Relaxed structures from a DFT study of Pd at the Σ5 (310)[001] symmetric tilt grain boundary in fcc Cu

They can include metastable forms and reference structures, such as a clean host or a free molecule. Learned potentials proposed many of the starting structures, and made any amorphous part.

A slab (Cu160Pd), relaxed in r2SCAN with the first 24 atoms held:
161
Lattice="7.1513 5.6536 0 -7.1513 5.6536 0 0 0 35.08" pbc="T T F"
Cu -0.896 1.426 16.55
Cu -4.472 7.081 16.55
Cu -0.896 7.08 16.55
Cu 2.679 7.08 16.55
Cu -2.684 3.153 16.962
Cu 0.891 3.153 16.962
Cu -2.684 8.807 16.962
Cu 0.891 8.807 16.962
Cu 0.891 0.918 18.105
Cu -4.472 4.739 18.09
Cu -0.896 4.739 18.09
Cu 2.679 4.74 18.09
Cu -2.684 6.572 18.105
Cu 0.891 6.572 18.105
Cu 4.467 6.572 18.105
Cu -0.896 10.393 18.09
Cu -2.684 3.146 19.253
Cu 0.891 3.147 19.253
Cu -2.684 8.8 19.253
Cu 0.891 8.8 19.253
Cu -0.896 1.416 19.671
Cu -4.472 7.071 19.671
Cu -0.896 7.07 19.671
Cu 2.679 7.07 19.671
Cu -4.465 4.873 6.5
Cu -0.889 4.873 6.5
Cu 2.686 4.872 6.499
Cu -0.889 10.526 6.499
Cu 0.898 0.872 7.003
Cu -2.677 6.526 7.003
Cu 0.899 6.526 7.003
Cu 4.474 6.526 7.003
Cu -0.889 2.559 7.479
Cu 2.686 2.559 7.479
Cu -0.889 8.213 7.479
Cu 2.686 8.213 7.479
Cu -2.677 4.226 8.014
Cu 0.898 4.226 8.014
Cu 4.474 4.226 8.014
Cu 0.898 9.879 8.014
Cu -4.466 5.981 8.638
Cu -0.89 5.98 8.637
Cu 2.685 5.98 8.637
Cu 6.261 5.98 8.637
Cu 0.897 2.027 9.195
Cu -2.679 7.681 9.195
Cu 0.897 7.68 9.195
Cu 4.473 7.68 9.195
Cu -4.467 3.709 9.752
Cu -0.891 3.709 9.752
Cu 2.684 3.709 9.752
Cu -0.891 9.363 9.752
Cu -6.255 5.392 10.314
Cu -2.679 5.392 10.313
Cu 0.896 5.392 10.313
Cu 4.472 5.392 10.313
Cu -0.891 1.435 10.885
Cu -4.467 7.089 10.885
Cu -0.892 7.089 10.885
Cu 2.684 7.089 10.885
Cu -2.68 3.132 11.455
Cu 0.896 3.132 11.455
Cu -2.68 8.786 11.455
Cu 0.896 8.785 11.455
Cu -4.468 4.826 12.018
Cu -0.892 4.827 12.018
Cu 2.684 4.827 12.018
Cu -0.892 10.48 12.018
Cu 0.895 0.862 12.579
Cu -2.68 6.516 12.579
Cu 0.895 6.516 12.579
Cu 4.471 6.515 12.579
Cu -0.893 2.562 13.146
Cu 2.683 2.562 13.146
Cu -0.893 8.215 13.145
Cu 2.683 8.215 13.145
Cu -2.682 4.261 13.719
Cu 0.893 4.261 13.719
Cu 4.469 4.261 13.719
Cu 0.893 9.914 13.719
Cu -4.471 5.954 14.285
Cu -0.895 5.954 14.285
Cu 2.68 5.954 14.285
Cu 6.256 5.954 14.285
Cu 0.892 1.977 14.825
Cu -2.683 7.631 14.825
Cu 0.892 7.631 14.824
Cu 4.468 7.631 14.825
Cu -4.472 3.718 15.404
Cu -0.896 3.718 15.404
Cu 2.679 3.718 15.404
Cu -0.896 9.371 15.403
Cu -6.259 5.379 16.005
Cu -2.684 5.379 16.006
Cu 0.892 5.379 16.006
Cu 4.468 5.379 16.006
Cu -6.26 5.373 20.201
Cu -2.687 5.373 20.2
Cu 0.891 5.372 20.2
Cu 4.468 5.373 20.2
Cu -4.473 3.712 20.802
Cu -0.897 3.713 20.8
Cu 2.68 3.713 20.799
Cu -0.896 9.366 20.802
Cu 0.893 1.97 21.391
Cu -2.682 7.623 21.392
Cu 0.893 7.623 21.393
Cu 4.468 7.623 21.392
Cu -4.47 5.945 21.934
Cu -0.894 5.945 21.928
Cu 2.681 5.945 21.928
Cu 6.258 5.945 21.934
Cu -2.682 4.256 22.486
Cu 0.894 4.256 22.489
Cu 4.47 4.256 22.487
Cu 0.894 9.909 22.488
Cu -0.895 2.562 23.062
Cu 2.683 2.562 23.062
Cu -0.892 8.213 23.066
Cu 2.68 8.213 23.067
Cu 0.894 0.861 23.636
Cu -2.679 6.514 23.634
Cu 0.893 6.511 23.639
Cu 4.467 6.513 23.635
Cu -4.47 4.821 24.197
Cu -0.896 4.825 24.192
Cu 2.682 4.825 24.192
Cu -0.895 10.474 24.196
Cu -2.685 3.128 24.757
Cu 0.894 3.13 24.757
Cu -2.68 8.781 24.757
Cu 0.893 8.78 24.765
Cu -0.899 1.439 25.324
Cu -4.463 7.092 25.324
Cu -0.889 7.091 25.332
Cu 2.678 7.092 25.331
Cu -6.257 5.402 25.887
Cu -2.685 5.411 25.892
Cu 0.894 5.407 25.902
Cu 4.474 5.411 25.892
Cu -4.475 3.712 26.446
Cu -0.895 3.715 26.439
Cu 2.687 3.715 26.439
Cu -0.886 9.365 26.446
Cu 0.896 1.992 26.998
Cu -2.672 7.617 27.052
Cu 0.897 7.625 27.072
Cu 4.466 7.616 27.052
Cu -4.429 5.931 27.616
Cu -0.89 5.944 27.606
Cu 2.682 5.944 27.605
Cu 6.221 5.931 27.617
Cu -2.658 4.239 28.08
Cu 4.452 4.239 28.079
Cu 0.896 4.25 28.095
Cu 0.896 9.912 28.136
Cu -0.899 2.586 28.604
Cu 2.692 2.587 28.604
Cu -0.901 8.255 28.585
Cu 2.694 8.254 28.585
Pd 0.897 0.909 29.28

A slab (Cu159Pd), relaxed in r2SCAN with the first 24 atoms held:
160
Lattice="7.1513 5.6536 0 -7.1513 5.6536 0 0 0 35.08" pbc="T T F"
Cu -0.896 1.426 16.55
Cu -4.472 7.081 16.55
Cu -0.896 7.08 16.55
Cu 2.679 7.08 16.55
Cu -2.684 3.153 16.962
Cu 0.891 3.153 16.962
Cu -2.684 8.807 16.962
Cu 0.891 8.807 16.962
Cu 0.891 0.918 18.105
Cu -4.472 4.739 18.09
Cu -0.896 4.739 18.09
Cu 2.679 4.74 18.09
Cu -2.684 6.572 18.105
Cu 0.891 6.572 18.105
Cu 4.467 6.572 18.105
Cu -0.896 10.393 18.09
Cu -2.684 3.146 19.253
Cu 0.891 3.147 19.253
Cu -2.684 8.8 19.253
Cu 0.891 8.8 19.253
Cu -0.896 1.416 19.671
Cu -4.472 7.071 19.671
Cu -0.896 7.07 19.671
Cu 2.679 7.07 19.671
Cu -4.465 4.874 6.498
Cu -0.889 4.873 6.498
Cu 2.686 4.873 6.498
Cu -0.889 10.527 6.498
Cu 0.898 0.874 7.001
Cu -2.677 6.527 7.002
Cu 0.898 6.527 7.001
Cu 4.474 6.527 7.001
Cu -0.889 2.56 7.478
Cu 2.686 2.561 7.478
Cu -0.89 8.214 7.478
Cu 2.686 8.214 7.478
Cu -2.677 4.227 8.013
Cu 0.898 4.227 8.013
Cu 4.474 4.227 8.013
Cu 0.898 9.88 8.013
Cu -4.466 5.981 8.637
Cu -0.89 5.981 8.637
Cu 2.685 5.981 8.636
Cu 6.261 5.981 8.637
Cu 0.897 2.028 9.194
Cu -2.679 7.681 9.194
Cu 0.897 7.681 9.194
Cu 4.473 7.681 9.194
Cu -4.467 3.71 9.751
Cu -0.891 3.71 9.751
Cu 2.684 3.71 9.751
Cu -0.892 9.363 9.751
Cu -6.255 5.392 10.313
Cu -2.68 5.392 10.313
Cu 0.896 5.393 10.313
Cu 4.472 5.393 10.313
Cu -0.892 1.436 10.884
Cu -4.467 7.09 10.885
Cu -0.892 7.09 10.885
Cu 2.684 7.09 10.884
Cu -2.68 3.132 11.454
Cu 0.896 3.132 11.455
Cu -2.68 8.786 11.455
Cu 0.895 8.786 11.454
Cu -4.468 4.827 12.018
Cu -0.892 4.827 12.018
Cu 2.684 4.827 12.018
Cu -0.892 10.481 12.018
Cu 0.895 0.862 12.579
Cu -2.681 6.516 12.579
Cu 0.895 6.516 12.579
Cu 4.471 6.516 12.579
Cu -0.894 2.562 13.145
Cu 2.682 2.562 13.145
Cu -0.893 8.216 13.145
Cu 2.682 8.216 13.145
Cu -2.683 4.261 13.719
Cu 0.893 4.261 13.719
Cu 4.469 4.261 13.719
Cu 0.893 9.914 13.718
Cu -4.471 5.954 14.285
Cu -0.896 5.954 14.285
Cu 2.68 5.954 14.285
Cu 6.256 5.954 14.285
Cu 0.892 1.977 14.825
Cu -2.684 7.631 14.825
Cu 0.892 7.631 14.825
Cu 4.468 7.631 14.825
Cu -4.472 3.718 15.404
Cu -0.896 3.718 15.404
Cu 2.679 3.718 15.404
Cu -0.896 9.372 15.404
Cu -6.259 5.379 16.005
Cu -2.684 5.379 16.006
Cu 0.892 5.379 16.005
Cu 4.468 5.379 16.006
Cu -6.262 5.373 20.2
Cu -2.684 5.373 20.199
Cu 0.892 5.373 20.2
Cu 4.467 5.373 20.2
Cu -4.472 3.713 20.801
Cu -0.897 3.713 20.801
Cu 2.68 3.712 20.802
Cu -0.897 9.365 20.802
Cu 0.893 1.97 21.391
Cu -2.683 7.622 21.392
Cu 0.893 7.624 21.392
Cu 4.468 7.624 21.394
Cu -4.469 5.945 21.932
Cu -0.894 5.945 21.932
Cu 2.684 5.944 21.932
Cu 6.255 5.944 21.933
Cu -2.682 4.257 22.489
Cu 0.896 4.255 22.487
Cu 4.469 4.254 22.489
Cu 0.892 9.909 22.487
Cu -0.895 2.56 23.065
Cu 2.683 2.56 23.067
Cu -0.895 8.214 23.068
Cu 2.682 8.214 23.064
Cu 0.89 0.861 23.634
Cu -2.682 6.516 23.639
Cu 0.897 6.514 23.633
Cu 4.469 6.512 23.641
Cu -4.473 4.821 24.191
Cu -0.892 4.821 24.191
Cu 2.684 4.823 24.198
Cu -0.898 10.476 24.199
Cu -2.682 3.123 24.761
Cu 0.894 3.13 24.76
Cu -2.682 8.788 24.764
Cu 0.892 8.783 24.761
Cu -0.894 1.444 25.334
Cu -4.484 7.09 25.324
Cu -0.879 7.088 25.325
Cu 2.684 7.098 25.335
Cu -6.264 5.414 25.888
Cu -2.682 5.387 25.879
Cu 0.902 5.414 25.888
Cu 4.471 5.418 25.906
Cu -4.47 3.715 26.442
Cu -0.89 3.715 26.442
Cu 2.675 3.729 26.46
Cu -0.882 9.382 26.459
Cu 0.894 1.971 27.061
Cu 0.9 7.625 27.062
Cu 4.473 7.623 27.081
Pd -2.677 7.598 27.165
Cu -4.523 5.929 27.632
Cu -0.835 5.927 27.634
Cu 2.676 5.963 27.616
Cu 6.267 5.962 27.615
Cu -2.679 4.281 28.081
Cu 0.894 4.27 28.091
Cu 4.472 4.313 28.123
Cu 0.902 9.925 28.09
Cu -0.885 2.624 28.59
Cu 2.678 8.277 28.589
Cu 2.597 2.642 28.654
Cu -0.802 8.298 28.655

A slab (Cu159Pd), relaxed in r2SCAN with the first 24 atoms held:
160
Lattice="7.1513 5.6536 0 -7.1513 5.6536 0 0 0 35.08" pbc="T T F"
Cu -0.896 1.426 16.55
Cu -4.472 7.081 16.55
Cu -0.896 7.08 16.55
Cu 2.679 7.08 16.55
Cu -2.684 3.153 16.962
Cu 0.891 3.153 16.962
Cu -2.684 8.807 16.962
Cu 0.891 8.807 16.962
Cu 0.891 0.918 18.105
Cu -4.472 4.739 18.09
Cu -0.896 4.739 18.09
Cu 2.679 4.74 18.09
Cu -2.684 6.572 18.105
Cu 0.891 6.572 18.105
Cu 4.467 6.572 18.105
Cu -0.896 10.393 18.09
Cu -2.684 3.146 19.253
Cu 0.891 3.147 19.253
Cu -2.684 8.8 19.253
Cu 0.891 8.8 19.253
Cu -0.896 1.416 19.671
Cu -4.472 7.071 19.671
Cu -0.896 7.07 19.671
Cu 2.679 7.07 19.671
Cu -4.466 4.872 6.497
Cu -0.89 4.873 6.498
Cu 2.685 4.872 6.498
Cu -0.89 10.525 6.498
Cu 0.898 0.872 7.001
Cu -2.678 6.526 7.001
Cu 0.898 6.526 7.001
Cu 4.474 6.526 7.001
Cu -0.89 2.559 7.478
Cu 2.685 2.559 7.478
Cu -0.89 8.213 7.477
Cu 2.686 8.213 7.477
Cu -2.678 4.225 8.013
Cu 0.898 4.225 8.013
Cu 4.474 4.225 8.012
Cu 0.898 9.879 8.013
Cu -4.466 5.98 8.636
Cu -0.89 5.98 8.636
Cu 2.685 5.98 8.636
Cu 6.261 5.98 8.636
Cu 0.897 2.026 9.194
Cu -2.679 7.68 9.193
Cu 0.897 7.68 9.194
Cu 4.472 7.68 9.193
Cu -4.468 3.708 9.751
Cu -0.892 3.708 9.751
Cu 2.684 3.708 9.751
Cu -0.892 9.362 9.751
Cu -6.255 5.391 10.312
Cu -2.68 5.391 10.312
Cu 0.896 5.391 10.313
Cu 4.472 5.391 10.312
Cu -0.892 1.435 10.884
Cu -4.468 7.088 10.884
Cu -0.892 7.088 10.884
Cu 2.684 7.088 10.884
Cu -2.68 3.131 11.454
Cu 0.895 3.131 11.455
Cu -2.68 8.785 11.454
Cu 0.895 8.785 11.454
Cu -4.468 4.826 12.018
Cu -0.892 4.826 12.018
Cu 2.683 4.826 12.018
Cu -0.892 10.479 12.018
Cu 0.895 0.861 12.579
Cu -2.681 6.515 12.579
Cu 0.895 6.515 12.579
Cu 4.47 6.515 12.578
Cu -0.894 2.561 13.145
Cu 2.682 2.561 13.145
Cu -0.894 8.215 13.145
Cu 2.682 8.215 13.145
Cu -2.683 4.26 13.719
Cu 0.893 4.26 13.719
Cu 4.469 4.26 13.718
Cu 0.893 9.914 13.719
Cu -4.472 5.954 14.285
Cu -0.895 5.954 14.285
Cu 2.68 5.954 14.284
Cu 6.255 5.954 14.284
Cu 0.892 1.977 14.825
Cu -2.683 7.63 14.825
Cu 0.892 7.63 14.825
Cu 4.468 7.63 14.825
Cu -4.472 3.717 15.403
Cu -0.896 3.718 15.404
Cu 2.679 3.718 15.404
Cu -0.896 9.371 15.403
Cu -6.26 5.379 16.005
Cu -2.684 5.379 16.005
Cu 0.893 5.379 16.006
Cu 4.468 5.379 16.006
Cu -6.259 5.372 20.199
Cu -2.685 5.373 20.201
Cu 0.89 5.372 20.199
Cu 4.467 5.373 20.202
Cu -4.471 3.713 20.801
Cu -0.897 3.713 20.801
Cu 2.681 3.712 20.804
Cu -0.898 9.365 20.805
Cu 0.894 1.969 21.393
Cu -2.683 7.624 21.396
Cu 0.891 7.622 21.393
Cu 4.469 7.628 21.387
Cu -4.468 5.942 21.935
Cu -0.896 5.941 21.934
Cu 2.68 5.947 21.928
Cu 6.259 5.946 21.929
Cu -2.682 4.254 22.495
Cu 0.893 4.256 22.486
Cu 4.47 4.257 22.497
Cu 0.895 9.91 22.486
Cu -0.89 2.566 23.067
Cu 2.682 2.556 23.069
Cu -0.894 8.209 23.069
Cu 2.678 8.219 23.067
Cu 0.897 0.861 23.64
Cu -2.682 6.506 23.642
Cu 0.889 6.514 23.64
Cu 4.469 6.537 23.611
Cu -4.475 4.821 24.206
Cu -0.889 4.821 24.206
Cu 2.662 4.818 24.182
Cu -0.876 10.471 24.183
Cu -2.681 3.134 24.774
Cu 0.9 3.133 24.769
Cu -2.683 8.747 24.765
Cu 0.888 8.787 24.769
Cu -0.865 1.476 25.338
Cu -4.476 7.088 25.345
Cu -0.886 7.087 25.345
Cu 2.655 7.131 25.338
Cu -6.271 5.414 25.909
Cu -2.68 5.418 25.904
Cu 0.91 5.415 25.908
Pd 4.471 5.424 25.928
Cu -4.473 3.729 26.461
Cu -0.884 3.728 26.461
Cu 2.664 3.684 26.478
Cu -0.873 9.337 26.478
Cu 0.895 1.965 27.09
Cu -2.678 7.602 27.098
Cu 0.901 7.62 27.09
Cu 4.474 7.67 27.113
Cu -4.482 5.95 27.623
Cu -0.876 5.95 27.623
Cu 2.656 5.964 27.673
Cu 6.289 5.964 27.672
Cu -2.677 4.289 28.102
Cu 0.904 4.265 28.11
Cu 0.892 9.918 28.11
Cu 4.473 4.214 28.163
Cu -0.881 2.633 28.614
Cu 2.676 2.587 28.624
Cu -0.881 8.241 28.625
Cu 2.677 8.288 28.614
